Relaxed structures: Imma SiB3(010) on P4/nmm NdOCl(001)

2 cells of SiB3(010) on 6 of NdOCl(001), with [100] along [100]; the film is strained by −2.5% and −3.5% in the plane and +1.1% along its normal. The learned potential PET-MAD placed the film on the substrate, for up to three pairs of terminations. DFT then relaxed up to 6 Å on each side of the interface, with the rest of the substrate held and the rest of the film rigid, and the same atoms of each slab alone.

The interface (192 B, 36 Cl, 36 Nd, 36 O and 64 Si atoms), relaxed in r2SCAN+rVV10:
364
Lattice="8.0624 0 0 0 12.0936 0 0 0 60.48" pbc="T T F"
Cl 2.015 0.002 7.196
Cl 6.046 0.002 7.196
Cl 2.015 4.033 7.196
Cl 6.046 4.033 7.196
Cl 2.015 8.064 7.196
Cl 6.046 8.064 7.196
Nd 0.002 2.016 8.634
Nd 4.034 2.016 8.634
Nd 0.002 6.047 8.634
Nd 4.034 6.047 8.634
Nd 0.002 10.078 8.634
Nd 4.034 10.078 8.634
O 0.005 0.001 9.879
O 4.036 0.001 9.879
O 2.02 2.016 9.877
O 6.051 2.016 9.877
O 0.005 4.032 9.879
O 4.036 4.032 9.879
O 2.02 6.047 9.877
O 6.051 6.047 9.877
O 0.005 8.064 9.879
O 4.036 8.064 9.879
O 2.02 10.079 9.877
O 6.051 10.079 9.877
Nd 2.018 0.002 11.116
Nd 6.05 0.002 11.116
Nd 2.018 4.033 11.116
Nd 6.05 4.033 11.116
Nd 2.018 8.064 11.116
Nd 6.05 8.064 11.116
Cl 0 2.016 12.508
Cl 4.031 2.016 12.508
Cl 0 6.047 12.508
Cl 4.031 6.047 12.508
Cl 0 10.078 12.508
Cl 4.031 10.078 12.508
Cl 2.016 0 14.241
Cl 6.047 0 14.241
Cl 2.016 4.031 14.241
Cl 6.047 4.031 14.241
Cl 2.016 8.062 14.241
Cl 6.047 8.062 14.241
Nd 0 2.016 15.571
Nd 4.031 2.016 15.571
Nd 0 6.047 15.571
Nd 4.031 6.047 15.571
Nd 0 10.078 15.571
Nd 4.031 10.078 15.571
O 0 0 16.757
O 4.031 0 16.757
O 2.016 2.016 16.757
O 6.047 2.016 16.757
O 0 4.031 16.757
O 4.031 4.031 16.757
O 2.016 6.047 16.757
O 6.047 6.047 16.757
O 0 8.062 16.757
O 4.031 8.062 16.757
O 2.016 10.078 16.757
O 6.047 10.078 16.757
Nd 2.016 0 17.943
Nd 6.047 0 17.943
Nd 2.016 4.031 17.943
Nd 6.047 4.031 17.943
Nd 2.016 8.062 17.943
Nd 6.047 8.062 17.943
Cl 0 2.016 19.273
Cl 4.031 2.016 19.273
Cl 0 6.047 19.273
Cl 4.031 6.047 19.273
Cl 0 10.078 19.273
Cl 4.031 10.078 19.273
Cl 2.016 0 21.006
Cl 6.047 0 21.006
Cl 2.016 4.031 21.006
Cl 6.047 4.031 21.006
Cl 2.016 8.062 21.006
Cl 6.047 8.062 21.006
Nd 4.041 2.025 22.326
Nd 0 10.066 22.325
Nd 4.037 10.069 22.282
Nd 0.006 2.038 22.367
Nd 0 6.038 22.393
Nd 4.05 6.034 22.373
O 0.004 0.002 23.478
O 2.036 2.027 23.522
O 6.046 2.018 23.541
O 2.022 6.038 23.549
O 4.054 8.062 23.495
O 2.027 10.074 23.486
O 6.034 10.064 23.48
O 4.037 12.087 23.457
O 0.019 4.043 23.641
O 4.025 4.023 23.563
O 6.062 6.047 23.614
O 0.004 8.056 23.554
Nd 2.071 8.092 24.688
Nd 6.031 8.093 24.734
Nd 2.052 12.076 24.66
Nd 6.025 12.07 24.66
Nd 2.062 4.019 24.762
Nd 6.016 4.007 24.786
Cl 0.118 1.792 26.016
Cl 7.937 10.186 25.994
Cl 3.92 6.134 26.127
Cl 4.026 10.083 26.094
Cl 3.996 1.816 26.162
Cl 0.374 6.307 26.298
Si 6.314 4.06 27.933
Si 6.993 6.642 28.118
Si 0.016 2.527 28.408
Si 7.336 9.063 28.581
Si 1.694 3.81 29.337
Si 1.486 9.821 29.385
Si 3.89 0.781 29.677
B 0.146 0.929 29.7
B 5.471 3.821 29.734
Si 3.859 6.806 29.682
B 5.656 9.759 29.71
B 0.092 6.805 29.775
B 3.658 9.787 29.916
B 1.911 0.834 29.974
B 3.66 3.771 30.025
B 1.872 6.835 29.979
B 4.704 11.164 30.222
B 0.95 5.394 30.342
B 0.924 11.524 30.268
B 4.684 2.417 30.405
B 4.634 5.165 30.392
B 4.685 8.451 30.358
B 0.987 2.251 30.481
B 0.921 8.231 30.45
B 7.455 11.975 31.032
B 7.482 1.758 31.142
B 6.23 2.899 31.125
B 6.202 4.743 31.114
B 7.467 5.85 31.118
B 6.229 10.796 31.068
B 7.458 7.728 31.172
B 6.225 8.888 31.157
B 2.214 5.885 31.446
B 3.394 8.918 31.433
B 3.403 10.761 31.355
B 2.227 11.949 31.386
B 2.254 1.701 31.51
B 3.416 2.87 31.512
B 3.384 4.706 31.484
B 2.231 7.732 31.478
B 4.886 11.243 32.107
B 0.722 11.47 32.095
B 0.747 2.137 32.245
B 4.92 2.442 32.221
B 4.878 5.196 32.189
B 0.735 5.403 32.171
B 0.733 8.172 32.231
B 4.879 8.487 32.203
B 7.862 0.752 32.606
B 5.842 3.821 32.633
B 7.867 6.785 32.644
B 5.822 9.872 32.613
B 1.616 0.738 32.783
B 4.032 3.802 32.822
B 1.612 6.795 32.801
B 4.006 9.873 32.753
Si 4.92 0.79 33.24
Si 0.718 9.832 33.232
Si 0.73 3.769 33.276
Si 4.897 6.854 33.266
Si 2.677 0.401 34.464
Si 7.003 0.404 34.463
Si 2.954 4.156 34.461
Si 6.693 4.155 34.465
Si 2.677 6.447 34.464
Si 7.003 6.451 34.463
Si 2.954 10.202 34.461
Si 6.693 10.201 34.465
Si 4.834 0.789 35.662
Si 0.799 3.77 35.657
Si 4.834 6.836 35.662
Si 0.799 9.817 35.657
B 1.72 0.757 36.213
B 7.965 0.752 36.21
B 3.916 3.804 36.213
B 5.732 3.808 36.209
B 1.72 6.803 36.213
B 7.965 6.799 36.21
B 3.916 9.851 36.213
B 5.732 9.855 36.209
B 0.811 2.13 36.704
B 4.823 2.432 36.704
B 0.811 8.177 36.704
B 4.823 8.479 36.704
B 4.832 5.188 36.758
B 0.802 5.418 36.759
B 4.832 11.234 36.758
B 0.802 11.465 36.759
B 2.23 1.692 37.622
B 7.441 1.696 37.613
B 3.406 2.865 37.622
B 6.257 2.861 37.612
B 6.261 4.715 37.642
B 7.437 5.888 37.643
B 2.23 7.739 37.622
B 7.441 7.743 37.613
B 3.406 8.912 37.622
B 6.257 8.908 37.612
B 6.261 10.762 37.642
B 7.437 11.935 37.643
B 3.409 4.719 37.653
B 2.226 5.885 37.653
B 3.409 10.766 37.653
B 2.226 11.932 37.653
B 0.803 2.162 38.508
B 4.832 2.397 38.507
B 0.803 8.209 38.508
B 4.832 8.443 38.507
B 4.844 5.152 38.562
B 0.792 5.454 38.561
B 4.844 11.199 38.562
B 0.792 11.501 38.561
B 1.702 0.784 39.058
B 7.948 0.778 39.053
B 3.934 3.774 39.056
B 5.75 3.78 39.054
B 1.702 6.831 39.058
B 7.948 6.825 39.053
B 3.934 9.821 39.056
B 5.75 9.827 39.054
Si 4.826 0.749 39.601
Si 0.806 3.813 39.605
Si 4.826 6.796 39.601
Si 0.806 9.86 39.605
Si 2.662 1.131 40.806
Si 6.986 1.132 40.803
Si 2.971 3.427 40.804
Si 6.708 3.424 40.806
Si 2.662 7.178 40.806
Si 6.986 7.179 40.803
Si 2.971 9.474 40.804
Si 6.708 9.471 40.806
Si 4.83 0.747 41.998
Si 0.802 3.812 42.003
Si 4.83 6.793 41.998
Si 0.802 9.859 42.003
B 1.701 0.785 42.551
B 7.947 0.781 42.554
B 3.934 3.775 42.552
B 5.751 3.78 42.554
B 1.701 6.832 42.551
B 7.947 6.828 42.554
B 3.934 9.822 42.552
B 5.751 9.827 42.554
B 4.842 5.153 43.045
B 0.792 5.455 43.045
B 4.842 11.2 43.045
B 0.792 11.502 43.045
B 0.8 2.164 43.099
B 4.833 2.395 43.1
B 0.8 8.211 43.099
B 4.833 8.442 43.1
B 2.23 1.692 43.983
B 7.44 1.696 43.995
B 3.406 2.865 43.984
B 6.257 2.862 43.995
B 3.409 4.72 43.954
B 6.261 4.715 43.964
B 2.226 5.885 43.954
B 7.437 5.889 43.963
B 2.23 7.739 43.983
B 7.44 7.743 43.995
B 3.406 8.911 43.984
B 6.257 8.908 43.995
B 3.409 10.766 43.954
B 6.261 10.762 43.964
B 2.226 11.931 43.954
B 7.437 11.935 43.963
B 4.835 5.186 44.85
B 0.801 5.42 44.848
B 4.835 11.232 44.85
B 0.801 11.467 44.848
B 0.812 2.128 44.903
B 4.824 2.43 44.902
B 0.812 8.175 44.903
B 4.824 8.477 44.902
B 1.719 0.757 45.395
B 7.965 0.751 45.397
B 3.917 3.801 45.394
B 5.733 3.807 45.399
B 1.719 6.804 45.395
B 7.965 6.798 45.397
B 3.917 9.848 45.394
B 5.733 9.854 45.399
Si 4.837 0.789 45.946
Si 0.795 3.772 45.943
Si 4.837 6.836 45.946
Si 0.795 9.819 45.943
Si 2.677 0.401 47.147
Si 7.003 0.404 47.146
Si 2.954 4.156 47.144
Si 6.693 4.155 47.147
Si 2.677 6.447 47.147
Si 7.003 6.451 47.146
Si 2.954 10.202 47.144
Si 6.693 10.201 47.147
Si 4.809 0.789 48.339
Si 0.825 3.768 48.337
Si 4.809 6.836 48.339
Si 0.825 9.815 48.337
B 8.021 0.752 48.835
B 5.668 3.809 48.831
B 8.021 6.799 48.835
B 5.668 9.856 48.831
B 1.754 0.744 48.927
B 3.874 3.814 48.928
B 1.754 6.791 48.927
B 3.874 9.861 48.928
B 0.831 2.132 49.381
B 4.799 2.427 49.38
B 4.803 5.197 49.437
B 0.822 5.409 49.437
B 0.831 8.179 49.381
B 4.799 8.474 49.38
B 4.803 11.243 49.437
B 0.822 11.456 49.437
B 7.423 1.687 50.177
B 6.268 2.877 50.175
B 6.266 4.703 50.209
B 7.423 5.905 50.212
B 7.423 7.734 50.177
B 6.268 8.923 50.175
B 6.266 10.75 50.209
B 7.423 11.952 50.212
B 2.204 1.69 50.37
B 3.427 2.863 50.372
B 3.433 4.734 50.421
B 2.192 5.867 50.42
B 2.204 7.737 50.37
B 3.427 8.91 50.372
B 3.433 10.78 50.421
B 2.192 11.914 50.42
B 0.699 2.16 51.205
B 4.933 2.397 51.204
B 0.699 8.207 51.205
B 4.933 8.444 51.204
B 4.946 5.161 51.259
B 0.679 5.445 51.257
B 4.946 11.208 51.259
B 0.679 11.492 51.257
B 7.757 0.791 51.677
B 5.933 3.768 51.678
B 7.757 6.838 51.677
B 5.933 9.815 51.678
B 1.629 0.771 51.81
B 3.998 3.783 51.809
B 1.629 6.818 51.81
B 3.998 9.829 51.809
Si 5.584 0.755 52.145
Si 0.049 3.802 52.14
Si 5.584 6.802 52.145
Si 0.049 9.849 52.14
Si 3.26 1.182 53.065
Si 2.366 3.376 53.065
Si 3.26 7.228 53.065
Si 2.366 9.423 53.065

The strained slab of Imma SiB3(010) alone (192 B and 64 Si atoms), relaxed in r2SCAN+rVV10:
256
Lattice="8.0624 0 0 0 12.0936 0 0 0 38.4" pbc="T T F"
Si 6.481 6.736 6.77
Si 0.303 2.456 6.863
Si 6.805 4.32 6.863
Si 7.394 8.991 7.004
Si 1.53 9.794 7.838
Si 1.807 3.814 7.889
Si 4.227 6.78 7.927
Si 3.95 0.741 8.22
B 0.197 0.856 8.244
B 5.546 3.829 8.314
B 8.035 6.772 8.302
B 5.725 9.702 8.251
B 1.962 6.806 8.44
B 3.724 9.742 8.426
B 1.961 0.785 8.479
B 3.75 3.786 8.548
B 4.761 11.119 8.74
B 0.963 5.409 8.82
B 0.972 11.47 8.785
B 0.993 2.201 8.949
B 4.738 2.401 8.922
B 0.908 8.181 8.881
B 4.73 8.396 8.917
B 4.69 5.191 8.971
B 6.273 10.751 9.599
B 7.494 11.928 9.563
B 7.503 1.71 9.667
B 6.264 2.86 9.671
B 6.235 4.722 9.703
B 7.487 5.834 9.685
B 7.469 7.694 9.727
B 6.25 8.857 9.713
B 2.248 5.875 9.92
B 2.251 7.715 9.929
B 3.414 8.894 9.937
B 3.446 10.726 9.859
B 2.272 11.916 9.895
B 2.289 1.695 9.986
B 3.456 2.86 10.011
B 3.417 4.699 10.006
B 4.921 11.213 10.625
B 0.772 11.444 10.616
B 0.773 2.125 10.74
B 4.941 2.411 10.749
B 4.894 5.171 10.745
B 0.785 5.389 10.678
B 0.769 8.155 10.714
B 4.885 8.463 10.731
B 7.909 0.725 11.124
B 5.839 9.842 11.145
B 5.859 3.785 11.177
B 7.918 6.768 11.176
B 1.655 0.73 11.275
B 4.049 3.772 11.342
B 1.654 6.785 11.285
B 4.02 9.851 11.268
Si 0.755 9.8 11.744
Si 4.939 0.756 11.755
Si 0.768 3.758 11.785
Si 4.907 6.838 11.79
Si 2.702 0.389 12.975
Si 7.028 0.392 12.973
Si 2.979 4.144 12.971
Si 6.719 4.143 12.975
Si 2.702 6.435 12.975
Si 7.028 6.439 12.973
Si 2.979 10.19 12.971
Si 6.719 10.189 12.975
Si 4.859 0.777 14.172
Si 0.824 3.758 14.167
Si 4.859 6.824 14.172
Si 0.824 9.805 14.167
B 1.745 0.745 14.723
B 7.99 0.74 14.721
B 3.941 3.792 14.723
B 5.757 3.796 14.72
B 1.745 6.791 14.723
B 7.99 6.787 14.721
B 3.941 9.839 14.723
B 5.757 9.843 14.72
B 0.836 2.118 15.214
B 4.848 2.42 15.214
B 0.836 8.165 15.214
B 4.848 8.467 15.214
B 4.857 5.175 15.268
B 0.827 5.406 15.269
B 4.857 11.222 15.268
B 0.827 11.453 15.269
B 2.255 1.68 16.132
B 7.466 1.684 16.123
B 6.283 2.849 16.122
B 3.431 2.853 16.132
B 2.255 7.727 16.132
B 7.466 7.731 16.123
B 3.431 8.9 16.132
B 6.283 8.896 16.122
B 3.434 4.707 16.163
B 6.286 4.703 16.152
B 2.251 5.873 16.163
B 7.463 5.876 16.153
B 6.286 10.75 16.152
B 3.434 10.754 16.163
B 2.251 11.92 16.163
B 7.463 11.923 16.153
B 0.829 2.15 17.019
B 4.857 2.385 17.017
B 0.829 8.197 17.019
B 4.857 8.431 17.017
B 4.869 5.14 17.072
B 0.818 5.442 17.071
B 4.869 11.187 17.072
B 0.818 11.489 17.071
B 1.727 0.772 17.568
B 7.974 0.766 17.563
B 3.959 3.762 17.566
B 5.776 3.768 17.564
B 1.727 6.819 17.568
B 7.974 6.813 17.563
B 3.959 9.809 17.566
B 5.776 9.815 17.564
Si 4.851 0.737 18.111
Si 0.831 3.801 18.115
Si 4.851 6.784 18.111
Si 0.831 9.848 18.115
Si 2.687 1.119 19.316
Si 7.011 1.12 19.313
Si 2.997 3.415 19.315
Si 6.734 3.412 19.316
Si 2.687 7.166 19.316
Si 7.011 7.167 19.313
Si 2.997 9.462 19.315
Si 6.734 9.459 19.316
Si 4.856 0.735 20.509
Si 0.828 3.8 20.513
Si 4.856 6.781 20.509
Si 0.828 9.847 20.513
B 1.726 0.773 21.061
B 7.972 0.769 21.064
B 3.959 3.763 21.062
B 5.776 3.768 21.064
B 1.726 6.82 21.061
B 7.972 6.816 21.064
B 3.959 9.81 21.062
B 5.776 9.815 21.064
B 0.826 2.152 21.61
B 4.859 2.383 21.61
B 4.867 5.141 21.555
B 0.817 5.443 21.555
B 0.826 8.199 21.61
B 4.859 8.43 21.61
B 4.867 11.188 21.555
B 0.817 11.49 21.555
B 2.255 1.68 22.493
B 7.465 1.684 22.505
B 6.283 2.85 22.505
B 3.431 2.853 22.494
B 3.435 4.708 22.465
B 6.286 4.703 22.474
B 2.251 5.872 22.464
B 7.462 5.877 22.474
B 2.255 7.726 22.493
B 7.465 7.731 22.505
B 3.431 8.899 22.494
B 6.283 8.896 22.505
B 3.435 10.754 22.465
B 6.286 10.75 22.474
B 2.251 11.919 22.464
B 7.462 11.923 22.474
B 0.838 2.116 23.414
B 4.849 2.418 23.412
B 4.86 5.174 23.36
B 0.826 5.408 23.358
B 0.838 8.163 23.414
B 4.849 8.465 23.412
B 4.86 11.22 23.36
B 0.826 11.455 23.358
B 1.744 0.745 23.906
B 7.99 0.739 23.907
B 3.942 3.789 23.904
B 5.758 3.795 23.91
B 1.744 6.792 23.906
B 7.99 6.786 23.907
B 3.942 9.836 23.904
B 5.758 9.842 23.91
Si 4.862 0.777 24.456
Si 0.82 3.76 24.453
Si 4.862 6.824 24.456
Si 0.82 9.807 24.453
Si 2.702 0.389 25.657
Si 7.028 0.392 25.656
Si 2.979 4.144 25.654
Si 6.719 4.143 25.657
Si 2.702 6.435 25.657
Si 7.028 6.439 25.656
Si 2.979 10.19 25.654
Si 6.719 10.189 25.657
Si 4.834 0.777 26.849
Si 0.85 3.756 26.848
Si 4.834 6.824 26.849
Si 0.85 9.803 26.848
B 8.046 0.74 27.345
B 5.694 3.797 27.342
B 8.046 6.787 27.345
B 5.694 9.844 27.342
B 1.779 0.732 27.437
B 3.899 3.802 27.439
B 1.779 6.779 27.437
B 3.899 9.849 27.439
B 0.856 2.12 27.891
B 4.824 2.415 27.891
B 4.828 5.185 27.948
B 0.847 5.397 27.947
B 0.856 8.167 27.891
B 4.824 8.462 27.891
B 4.828 11.231 27.948
B 0.847 11.444 27.947
B 7.448 1.675 28.687
B 6.293 2.865 28.685
B 6.291 4.691 28.72
B 7.448 5.893 28.722
B 7.448 7.722 28.687
B 6.293 8.911 28.685
B 6.291 10.738 28.72
B 7.448 11.94 28.722
B 2.229 1.678 28.88
B 3.452 2.851 28.882
B 3.459 4.722 28.931
B 2.218 5.855 28.93
B 2.229 7.725 28.88
B 3.452 8.898 28.882
B 3.459 10.768 28.931
B 2.218 11.902 28.93
B 0.724 2.148 29.716
B 4.958 2.385 29.714
B 0.724 8.195 29.716
B 4.958 8.432 29.714
B 4.971 5.149 29.769
B 0.704 5.433 29.767
B 4.971 11.196 29.769
B 0.704 11.48 29.767
B 7.782 0.779 30.188
B 5.958 3.756 30.188
B 7.782 6.826 30.188
B 5.958 9.803 30.188
B 1.654 0.759 30.32
B 4.024 3.771 30.319
B 1.654 6.806 30.32
B 4.024 9.818 30.319
Si 5.609 0.743 30.655
Si 0.074 3.79 30.65
Si 5.609 6.79 30.655
Si 0.074 9.837 30.65
Si 3.285 1.17 31.575
Si 2.391 3.364 31.576
Si 3.285 7.216 31.575
Si 2.391 9.411 31.576
